Relaxed structures: Pm-3m YZn(100) on Fm-3m TiC(100)

4 cells of YZn(100) on 5 of TiC(100), with [001] along [01-3]; the film is strained by −3.7% and −3.7% in the plane and +3.9% along its normal. The learned potential PET-MAD placed the film on the substrate, for up to three pairs of terminations. DFT then relaxed up to 6 Å on each side of the interface, with the rest of the substrate held and the rest of the film rigid, and the same atoms of each slab alone.

The interface (30 C, 30 Ti, 16 Y and 16 Zn atoms), relaxed in r2SCAN+rVV10:
92
Lattice="3.0589 6.1178 0 -6.1178 3.0589 0 0 0 40.32" pbc="T T F"
C -0.001 0 7.114
C -3.06 3.059 7.114
C -0.001 3.059 7.114
C -3.06 6.118 7.114
C -0.001 6.118 7.114
Ti -1.531 1.53 7.215
Ti -4.59 4.589 7.215
Ti -1.531 4.589 7.215
Ti 1.528 4.589 7.215
Ti -1.531 7.648 7.215
Ti -0.001 0.002 9.304
C -1.531 1.529 9.288
Ti -3.06 3.061 9.304
Ti -0.001 3.061 9.304
C -4.59 4.588 9.288
C -1.531 4.588 9.288
C 1.528 4.588 9.288
Ti -3.06 6.12 9.304
Ti -0.001 6.12 9.304
C -1.531 7.647 9.288
Ti -1.531 1.532 11.449
C -3.059 3.058 11.441
C 0 3.058 11.441
Ti -4.589 4.591 11.449
Ti -1.531 4.591 11.449
Ti 1.528 4.591 11.449
C -3.059 6.117 11.441
C 0 6.117 11.441
C 3.059 6.117 11.441
Ti -1.53 7.65 11.449
Ti 0 0.001 13.596
C -1.532 1.525 13.62
Ti -3.068 3.047 13.58
Ti 0.012 3.051 13.58
C -4.594 4.591 13.62
C -1.53 4.589 13.629
C 1.534 4.587 13.619
Ti -3.072 6.128 13.58
Ti 0.009 6.131 13.58
C -1.528 7.653 13.62
Ti -1.53 4.589 15.639
Ti -1.516 1.538 15.734
Ti -4.58 4.576 15.734
Ti 1.521 4.602 15.734
Ti -1.543 7.64 15.734
C 0 0.001 15.807
C -3.047 3.065 15.793
C -0.006 3.072 15.792
C -3.054 6.106 15.793
C -0.013 6.113 15.793
Ti -3.056 3.022 17.821
Ti 0.037 3.062 17.821
Ti -3.097 6.116 17.822
Ti -0.002 6.156 17.822
Ti 0 0 17.872
C -1.536 1.517 18.018
C -4.602 4.595 18.02
C 1.542 4.583 18.018
C -1.523 7.661 18.02
C -1.529 4.588 18.637
Y -1.196 2.163 20.382
Y -3.946 4.257 20.383
Y 0.896 4.916 20.383
Y -1.856 7.007 20.385
Zn -6.113 3.059 22.177
Zn -1.521 4.579 22.347
Zn 1.525 3.052 22.394
Zn 0.007 7.638 22.394
Y -0.676 2.308 24.134
Y -3.797 3.73 24.129
Y 0.748 5.431 24.133
Y -2.377 6.853 24.128
Zn -1.525 4.581 25.991
Zn -4.584 6.11 25.991
Zn 0.004 7.64 25.991
Zn -3.055 9.169 25.991
Y -0.761 2.287 27.837
Y -3.82 3.816 27.837
Y 0.769 5.345 27.837
Y -2.29 6.875 27.837
Zn -1.523 4.582 29.686
Zn -4.582 6.112 29.686
Zn 0.006 7.641 29.686
Zn -3.053 9.17 29.686
Y -0.762 2.281 31.531
Y -3.821 3.811 31.531
Y 0.768 5.34 31.531
Y -2.291 6.87 31.531
Zn -1.524 4.577 33.265
Zn -4.583 6.106 33.265
Zn 0.006 7.636 33.265
Zn -3.053 9.165 33.265

The strained slab of Pm-3m YZn(100) alone (16 Y and 16 Zn atoms), relaxed in r2SCAN+rVV10:
32
Lattice="3.0589 6.1178 0 -6.1178 3.0589 0 0 0 25.92" pbc="T T F"
Y -0.761 2.283 6.55
Y -3.82 3.812 6.55
Y 0.769 5.342 6.55
Y -2.29 6.871 6.55
Zn -1.525 4.578 8.322
Zn -4.584 6.107 8.322
Zn 0.004 7.637 8.322
Zn -3.055 9.166 8.322
Y -0.76 2.284 10.211
Y -3.819 3.814 10.211
Y 0.769 5.343 10.211
Y -2.29 6.872 10.211
Zn -1.525 4.579 12.046
Zn -4.584 6.108 12.046
Zn 0.004 7.638 12.046
Zn -3.054 9.167 12.046
Y -0.76 2.284 13.892
Y -3.819 3.814 13.892
Y 0.769 5.343 13.892
Y -2.29 6.873 13.892
Zn -1.523 4.58 15.741
Zn -4.582 6.11 15.741
Zn 0.007 7.639 15.741
Zn -3.052 9.168 15.741
Y -0.761 2.279 17.586
Y -3.82 3.809 17.586
Y 0.768 5.338 17.586
Y -2.291 6.868 17.586
Zn -1.523 4.575 19.32
Zn -4.582 6.104 19.32
Zn 0.006 7.634 19.32
Zn -3.053 9.163 19.32

The interface (30 C, 30 Ti, 16 Y and 16 Zn atoms), relaxed in r2SCAN+rVV10:
92
Lattice="3.0589 6.1178 0 -6.1178 3.0589 0 0 0 40.32" pbc="T T F"
C -0.001 0 7.325
C -3.06 3.059 7.325
C -0.001 3.059 7.325
C -3.06 6.118 7.325
C -0.001 6.118 7.325
Ti -1.531 1.53 7.425
Ti -4.59 4.589 7.425
Ti -1.531 4.589 7.425
Ti 1.528 4.589 7.425
Ti -1.531 7.648 7.425
Ti -0.001 0.002 9.514
C -1.531 1.529 9.498
Ti -3.06 3.061 9.514
Ti -0.001 3.061 9.514
C -4.59 4.588 9.498
C -1.531 4.588 9.498
C 1.528 4.588 9.498
Ti -3.06 6.12 9.514
Ti -0.001 6.12 9.514
C -1.531 7.647 9.498
Ti -1.531 1.532 11.659
C -3.059 3.058 11.651
C 0 3.058 11.651
Ti -4.589 4.591 11.659
Ti -1.531 4.591 11.659
Ti 1.528 4.591 11.659
C -3.059 6.117 11.651
C 0 6.117 11.651
C 3.059 6.117 11.651
Ti -1.53 7.65 11.659
C -1.53 1.532 13.823
Ti -3.056 3.06 13.802
Ti -0.004 3.06 13.802
C -4.589 4.589 13.838
C -1.531 4.588 13.823
C 1.53 4.589 13.823
Ti -3.06 6.122 13.802
Ti -0.001 6.119 13.805
Ti 3.058 6.116 13.802
C -1.531 7.649 13.823
Ti -1.522 1.526 15.946
Ti -4.589 4.589 15.933
Ti -1.538 4.593 15.945
Ti 1.524 4.581 15.945
Ti -1.526 7.656 15.946
C -6.11 3.061 16.002
C -3.061 3.068 16.002
C 0.001 3.051 16.002
C -3.068 6.117 16.002
C -0.001 6.119 15.969
Ti -0.001 6.119 17.996
C -1.519 1.52 18.139
Ti -0.016 3.038 18.063
Ti -3.044 3.082 18.063
C -1.542 4.599 18.138
C 1.518 4.577 18.139
Ti -3.082 6.134 18.063
C -1.52 7.66 18.138
Ti -3.038 9.162 18.063
C -4.589 4.589 18.315
Zn -1.495 1.043 20.122
Zn 1.041 4.553 20.121
Zn -1.567 5.075 20.121
Zn -1.045 7.684 20.121
Y -4.59 4.59 20.838
Y -1.533 3.059 22.215
Y -3.061 7.65 22.215
Y -0.004 6.118 22.375
Zn -0.521 0.843 23.945
Zn -3.904 2.542 23.944
Zn 0.839 3.578 23.944
Zn -2.544 5.277 23.943
Y -1.532 3.06 25.831
Y -4.591 4.59 25.831
Y -0.003 6.119 25.831
Y -3.062 7.649 25.831
Zn -0.768 0.766 27.678
Zn -3.827 2.296 27.678
Zn 0.762 3.825 27.678
Zn -2.297 5.354 27.678
Y -1.533 3.058 29.496
Y -4.592 4.587 29.496
Y -0.004 6.116 29.496
Y -3.063 7.646 29.496
Zn -0.769 0.764 31.393
Zn -3.828 2.293 31.393
Zn 0.76 3.823 31.393
Zn -2.299 5.352 31.393
Y -1.535 3.052 33.123
Y -4.594 4.582 33.123
Y -0.006 6.111 33.123
Y -3.065 7.641 33.123

The strained slab of Pm-3m YZn(100) alone (16 Y and 16 Zn atoms), relaxed in r2SCAN+rVV10:
32
Lattice="3.0589 6.1178 0 -6.1178 3.0589 0 0 0 25.92" pbc="T T F"
Zn -0.92 1.215 6.525
Zn -3.381 2.446 6.525
Zn 0.309 3.675 6.524
Zn -2.151 4.905 6.524
Y -3.065 7.649 7.794
Y -4.594 4.591 8.296
Y -0.006 6.119 8.294
Y -1.535 3.062 8.591
Zn -0.687 0.514 10.091
Zn -4.082 2.212 10.091
Zn 1.013 3.911 10.092
Zn -2.384 5.61 10.092
Y -1.534 3.063 12.031
Y -4.593 4.593 12.031
Y -0.005 6.122 12.031
Y -3.064 7.652 12.031
Zn -0.769 0.769 13.877
Zn -3.828 2.298 13.877
Zn 0.76 3.828 13.877
Zn -2.299 5.357 13.877
Y -1.535 3.06 15.695
Y -4.594 4.59 15.695
Y -0.006 6.119 15.695
Y -3.065 7.649 15.695
Zn -0.771 0.767 17.592
Zn -3.83 2.296 17.592
Zn 0.759 3.826 17.592
Zn -2.3 5.355 17.592
Y -1.537 3.055 19.322
Y -4.596 4.585 19.322
Y -0.008 6.114 19.322
Y -3.067 7.644 19.322
